Relaxed structures: SrPbAsI

In SrPbAsI, every As atom was replaced by P or Sb. Each began in the structure of SrPbAsI, and the atoms and the lattice relaxed within its symmetry.

SrPbSbI (Pmm2), held on the lattice of SrPbAsI, relaxed in PBE+D3(BJ):
{"group": "Pmm2", "cell": {"a": 4.34, "b": 5.015, "c": 8.316}, "sites": [["I", "1b", 0, 0.5, 0.8224], ["Pb", "1a", 0, 0, 0.54], ["Sb", "1c", 0.5, 0, 0.3091], ["Sr", "1d", 0.5, 0.5, 0.0923]]}
